Relaxed surfaces of CoCrO4 (Cmcm)

Miller indices refer to the conventional cell with roughly a = 5.5 Å, b = 8.3 Å, c = 6.2 Å. A slab's termination, or an adsorbate's site, needn't be the most stable one. Unless it was free, the lattice is the bulk crystal's, which may come from another functional.

A (011) slab with NH3 added as an adsorbate (12 Co, 12 Cr, 3 H, 1 N and 48 O atoms), relaxed in r2SCAN+U with the first 16 atoms held:
76
Lattice="11.0073 0 0 -5.5016 10.3682 0 0 0 21.5348" pbc="T T F"
O 0.004 5.608 5.777
O 5.505 5.601 5.777
O -0.014 0.182 5.92
O 5.488 0.19 5.908
O -4.168 8.149 5.986
O -1.338 8.141 5.98
O 4.165 8.135 5.983
O 1.338 8.158 5.984
Cr -0.006 8.976 6.457
Cr 5.497 8.968 6.463
Co -2.755 7.215 6.999
Co 2.745 7.216 7
Co -0.005 1.702 7.091
Co 5.497 1.697 7.092
Cr 0 5.237 7.292
Cr 5.502 5.233 7.292
O -0.003 3.588 7.406
O 5.499 3.583 7.409
O -1.411 5.898 7.99
O 1.405 5.903 7.997
O 4.089 5.893 7.989
O 6.914 5.889 7.992
O -0.015 9.007 8.084
O 5.492 8.996 8.089
O 1.368 1.086 8.385
O 4.115 1.104 8.373
O 6.877 1.099 8.381
O 9.629 1.084 8.379
O 2.723 3.421 8.514
O 8.276 3.413 8.514
O -2.795 8.582 8.485
O 2.756 8.584 8.473
Cr 2.738 1.875 8.96
Cr 8.26 1.868 8.96
Co 5.488 0.003 9.512
Co -2.73 5.179 9.493
Co 2.747 5.194 9.493
Co 5.502 10.336 9.545
Cr -2.789 8.481 10.083
Cr 2.753 8.498 10.071
O -2.718 6.93 10.51
O 2.751 6.951 10.531
O 2.75 1.774 10.557
O 8.265 1.766 10.558
O 1.369 9.276 10.648
O -4.183 9.193 10.696
O -1.42 9.298 10.653
O 4.114 9.27 10.668
O 0.021 1.395 10.917
O 5.51 1.378 10.944
O 4.104 4.425 10.943
O 6.943 4.404 10.96
O -1.386 4.491 11.049
O 1.423 4.515 11.045
O 5.544 6.723 11.19
Cr 5.527 5.135 11.559
O 0.005 6.816 11.656
Cr 0.013 5.163 11.754
Co -0.032 8.712 11.921
Co 8.291 3.144 12.011
Co 2.771 3.168 11.996
Co 5.425 8.55 12.068
Cr 0.037 1.434 12.543
Cr 5.516 1.427 12.567
O 9.686 2.223 13.042
O 1.36 2.285 13.027
O 4.186 2.268 13.042
O 6.854 2.257 13.041
O 5.503 5.008 13.133
O -5.418 10.237 13.096
O 0.01 10.212 13.125
H 3.386 7.397 13.249
O 0.02 4.789 13.271
N 4.285 7.715 13.601
H 4.731 6.896 14.011
H 4.116 8.401 14.329

A (011) slab with NH3 added as an adsorbate (12 Co, 12 Cr, 3 H, 1 N and 48 O atoms), relaxed in r2SCAN+U with the first 16 atoms held:
76
Lattice="11.0073 0 0 -5.5016 10.3682 0 0 0 21.5348" pbc="T T F"
O 0.004 5.608 5.777
O 5.505 5.601 5.777
O -0.014 0.182 5.92
O 5.488 0.19 5.908
O -4.168 8.149 5.986
O -1.338 8.141 5.98
O 4.165 8.135 5.983
O 1.338 8.158 5.984
Cr -0.006 8.976 6.457
Cr 5.497 8.968 6.463
Co -2.755 7.215 6.999
Co 2.745 7.216 7
Co -0.005 1.702 7.091
Co 5.497 1.697 7.092
Cr 0 5.237 7.292
Cr 5.502 5.233 7.292
O -0.002 3.588 7.406
O 5.499 3.583 7.409
O -1.412 5.897 7.989
O 1.405 5.903 7.997
O 4.088 5.892 7.988
O 6.913 5.89 7.992
O -0.014 9.007 8.084
O 5.491 8.996 8.088
O 1.366 1.084 8.387
O 4.114 1.102 8.37
O 6.877 1.099 8.379
O 9.629 1.083 8.38
O 2.721 3.418 8.511
O 8.277 3.412 8.513
O -2.799 8.58 8.486
O 2.758 8.581 8.476
Cr 2.738 1.873 8.958
Cr 8.261 1.867 8.96
Co 5.489 0.002 9.511
Co -2.732 5.18 9.491
Co 2.745 5.19 9.488
Co 5.503 10.331 9.549
Cr -2.788 8.48 10.084
Cr 2.753 8.49 10.073
O -2.722 6.93 10.513
O 2.742 6.943 10.526
O 2.753 1.775 10.556
O 8.263 1.766 10.558
O -1.415 9.296 10.649
O -4.174 9.199 10.7
O 1.375 9.276 10.65
O 4.123 9.255 10.672
O 0.02 1.397 10.919
O 5.511 1.38 10.94
O 4.104 4.423 10.934
O 6.94 4.409 10.949
O 1.42 4.515 11.045
O -1.389 4.494 11.051
O 5.531 6.725 11.195
Cr 5.525 5.135 11.553
O 0.003 6.817 11.658
Cr 0.011 5.165 11.756
Co -0.031 8.715 11.92
Co 8.291 3.148 12.007
Co 2.768 3.17 11.992
Co 5.422 8.563 12.083
Cr 0.036 1.44 12.545
Cr 5.515 1.431 12.564
O 9.686 2.23 13.043
O 1.359 2.291 13.028
O 4.185 2.273 13.037
O 6.852 2.262 13.037
O 5.506 4.997 13.127
O -5.419 10.245 13.103
O 0.009 10.217 13.123
O 0.019 4.791 13.272
H 3.442 7.504 13.459
N 4.413 7.694 13.684
H 4.823 6.8 13.946
H 4.426 8.318 14.483

A (011) slab with NH3 added as an adsorbate (12 Co, 12 Cr, 3 H, 1 N and 48 O atoms), relaxed in r2SCAN+U with the first 16 atoms held:
76
Lattice="11.0073 0 0 -5.5016 10.3682 0 0 0 21.5348" pbc="T T F"
O 0.004 5.608 5.777
O 5.505 5.601 5.777
O -0.014 0.182 5.92
O 5.488 0.19 5.908
O -4.168 8.149 5.986
O -1.338 8.141 5.98
O 4.165 8.135 5.983
O 1.338 8.158 5.984
Cr -0.006 8.976 6.457
Cr 5.497 8.968 6.463
Co -2.755 7.215 6.999
Co 2.745 7.216 7
Co -0.005 1.702 7.091
Co 5.497 1.697 7.092
Cr 0 5.237 7.292
Cr 5.502 5.233 7.292
O -0.002 3.588 7.404
O 5.501 3.583 7.407
O -1.41 5.898 7.991
O 1.408 5.899 7.995
O 4.09 5.892 7.99
O 6.909 5.899 7.995
O -0.005 9.012 8.083
O 5.492 9 8.09
O 1.371 1.094 8.376
O 4.118 1.097 8.374
O 6.874 1.13 8.423
O 9.624 1.133 8.419
O 2.744 3.418 8.512
O 8.25 3.447 8.525
O -2.754 8.58 8.459
O 2.748 8.595 8.462
Cr 2.745 1.873 8.959
Cr 8.251 1.913 9.012
Co 5.505 0.006 9.515
Co 10.998 0.005 9.514
Co -2.754 5.189 9.514
Co 2.751 5.178 9.496
Cr -2.753 8.481 10.055
Cr 2.75 8.486 10.058
O -2.75 6.937 10.513
O 2.754 6.937 10.491
O 2.747 1.771 10.556
O 8.251 1.871 10.611
O -4.125 9.258 10.636
O -1.379 9.262 10.632
O 4.121 9.266 10.648
O 1.38 9.262 10.651
O 0.009 1.336 10.968
O 5.492 1.336 10.97
O -1.376 4.489 11.014
O 1.425 4.459 11.01
O 4.079 4.455 11.009
O 6.88 4.492 11.015
O 0.026 6.776 11.614
O 5.475 6.775 11.614
Cr 0.027 5.126 11.716
Cr 5.475 5.125 11.715
Co -0.007 8.659 11.92
Co 5.505 8.659 11.919
Co 2.75 3.129 12.027
Co 8.254 3.23 12.153
Cr 0.032 1.345 12.596
Cr 5.467 1.345 12.597
O 6.814 2.114 13.1
O 9.69 2.11 13.099
O 1.349 2.213 13.068
O 4.147 2.208 13.07
O -0.076 10.125 13.14
O 5.581 10.125 13.138
O 0.031 4.75 13.238
O 5.47 4.749 13.238
H -2.766 5.426 13.738
N 8.254 4.422 13.872
H -1.918 4.191 14.398
H 7.432 4.172 14.409

A (011) slab (12 Co, 12 Cr and 48 O atoms), relaxed in r2SCAN+U with the first 16 atoms held:
72
Lattice="11.0073 0 0 -5.5016 10.3682 0 0 0 21.5348" pbc="T T F"
O 0.004 5.608 5.777
O 5.505 5.601 5.777
O -0.014 0.182 5.92
O 5.488 0.19 5.908
O -4.168 8.149 5.986
O -1.338 8.141 5.98
O 4.165 8.135 5.983
O 1.338 8.158 5.984
Cr -0.006 8.976 6.457
Cr 5.497 8.968 6.463
Co -2.755 7.215 6.999
Co 2.745 7.216 7
Co -0.005 1.702 7.091
Co 5.497 1.697 7.092
Cr 0 5.237 7.292
Cr 5.502 5.233 7.292
O -0.002 3.587 7.404
O 5.501 3.583 7.408
O -1.412 5.894 7.992
O 1.407 5.899 7.997
O 4.091 5.892 7.992
O 6.911 5.895 7.996
O -0.009 9.009 8.083
O 5.495 8.999 8.09
O 1.37 1.103 8.385
O 4.118 1.105 8.382
O 6.875 1.102 8.384
O 9.623 1.105 8.381
O 2.744 3.428 8.53
O 8.249 3.428 8.529
O -2.754 8.589 8.467
O 2.748 8.589 8.468
Cr 2.746 1.881 8.97
Cr 8.25 1.881 8.969
Co 5.499 0.001 9.517
Co 11.003 0 9.516
Co 2.751 5.185 9.517
Co 8.253 5.185 9.516
Cr -2.753 8.488 10.063
Cr 2.75 8.488 10.064
O -2.75 6.941 10.504
O 2.753 6.941 10.505
O 2.748 1.78 10.567
O 8.251 1.781 10.566
O -1.378 9.267 10.648
O 4.125 9.267 10.649
O -4.126 9.263 10.652
O 1.377 9.264 10.652
O -0.001 1.363 10.947
O 5.502 1.365 10.947
O -1.41 4.474 11.039
O 1.41 4.478 11.042
O 4.094 4.472 11.036
O 6.914 4.475 11.038
O -0.002 6.785 11.634
O 5.503 6.784 11.63
Cr -0.002 5.135 11.744
Cr 5.502 5.133 11.74
Co -0.003 8.672 11.944
Co 5.501 8.67 11.942
Co 2.749 3.155 12.034
Co 8.255 3.154 12.033
Cr -0.002 1.396 12.574
Cr 5.501 1.399 12.574
O 1.334 2.225 13.049
O 4.162 2.224 13.05
O 6.838 2.228 13.049
O 9.666 2.22 13.05
O 0.001 10.185 13.121
O 5.505 10.182 13.12
O -0.003 4.761 13.258
O 5.501 4.76 13.254
